Relaxed crystal structures

Fe5Ir (P-62m), relaxed in r2SCAN:
{"group": "P-62m", "cell": {"a": 4.453, "c": 4.433}, "sites": [["Ir", "1a", 0, 0, 0], ["Fe", "2c", "1/3", "2/3", 0], ["Fe", "3g", 0.3363, 0, 0.5]]}
